Relaxed structures from a DFT study of Al vacancy in PtAl2 (Fm-3m)

They can include metastable forms and reference structures, such as a clean host or a free molecule. Learned potentials proposed many of the starting structures, and made any amorphous part.

A periodic cell (Al63Pt32), relaxed in r2SCAN:
95
Lattice="-11.8111 0 0 0 0 -11.8111 0 -11.8111 0" pbc="T T T"
Pt -11.803 -11.797 -11.797
Pt -2.939 -8.851 -11.796
Pt -5.92 -5.914 -11.797
Pt -8.866 -2.967 -11.796
Al -10.312 -10.324 -10.323
Al -7.379 -10.338 -10.337
Al -4.423 -10.337 -10.336
Al -1.45 -10.309 -10.309
Al -10.335 -7.383 -10.326
Al -7.394 -7.405 -10.323
Al -4.429 -7.382 -10.329
Al -1.465 -7.36 -10.322
Al -7.408 -4.456 -10.308
Al -10.357 -4.442 -10.323
Al -4.436 -4.428 -10.337
Al -1.479 -4.427 -10.337
Al -10.335 -1.477 -10.329
Al -7.38 -1.484 -10.336
Al -4.429 -1.477 -10.322
Al -1.478 -1.47 -10.336
Pt -2.939 -11.797 -8.85
Pt -11.808 -8.856 -8.855
Pt -5.902 -8.861 -8.861
Pt -8.861 -5.91 -8.855
Pt -2.956 -5.903 -8.861
Pt -0.003 -2.95 -8.861
Pt -8.856 -0.003 -8.861
Pt -5.92 -2.968 -8.85
Al -10.335 -10.327 -7.381
Al -7.394 -10.323 -7.404
Al -4.429 -10.33 -7.382
Al -1.465 -10.324 -7.359
Al -7.39 -7.382 -7.381
Al -4.429 -7.382 -7.382
Al -1.468 -7.383 -7.382
Al -10.335 -4.438 -7.382
Al -7.394 -4.441 -7.359
Al -4.429 -4.435 -7.382
Al -1.465 -4.441 -7.404
Al -10.335 -1.477 -7.382
Al -7.388 -1.477 -7.382
Al -4.429 -1.477 -7.382
Al -1.471 -1.477 -7.382
Pt -5.92 -11.797 -5.914
Pt -8.862 -8.855 -5.908
Pt -2.956 -8.862 -5.902
Pt -11.808 -5.909 -5.909
Pt -5.902 -5.903 -5.903
Pt -8.856 -2.95 -5.903
Pt -2.938 -2.967 -5.913
Pt -0.003 -0.004 -5.903
Al -7.408 -10.309 -4.455
Al -1.45 -4.456 -4.455
Al -10.357 -10.323 -4.441
Al -4.436 -10.337 -4.427
Al -1.479 -10.338 -4.426
Al -10.335 -7.382 -4.437
Al -7.394 -7.36 -4.441
Al -4.429 -7.382 -4.435
Al -1.465 -7.405 -4.441
Al -10.313 -4.441 -4.441
Al -7.379 -4.427 -4.426
Al -4.422 -4.428 -4.427
Al -10.335 -1.477 -4.434
Al -7.38 -1.47 -4.427
Al -4.429 -1.477 -4.442
Al -1.478 -1.484 -4.427
Pt -8.867 -11.797 -2.967
Pt -5.92 -8.851 -2.967
Pt -2.939 -5.914 -2.967
Pt -11.803 -2.968 -2.966
Pt -0.003 -8.861 -2.95
Pt -8.856 -5.903 -2.95
Pt -5.902 -2.95 -2.949
Pt -2.956 -0.003 -2.95
Al -10.335 -10.329 -1.476
Al -7.38 -10.337 -1.483
Al -4.429 -10.322 -1.476
Al -1.478 -10.337 -1.47
Al -10.335 -7.382 -1.476
Al -7.388 -7.382 -1.476
Al -4.429 -7.382 -1.476
Al -1.471 -7.382 -1.476
Al -10.335 -4.435 -1.476
Al -7.38 -4.428 -1.469
Al -4.429 -4.442 -1.476
Al -1.478 -4.428 -1.483
Al -10.334 -1.477 -1.476
Al -7.395 -1.477 -1.476
Al -4.429 -1.477 -1.476
Al -1.464 -1.477 -1.476
Pt -8.856 -8.861 -0.003
Pt -0.003 -5.904 -0.003
Pt -2.956 -2.95 -0.003
Pt -5.902 -0.004 -0.003
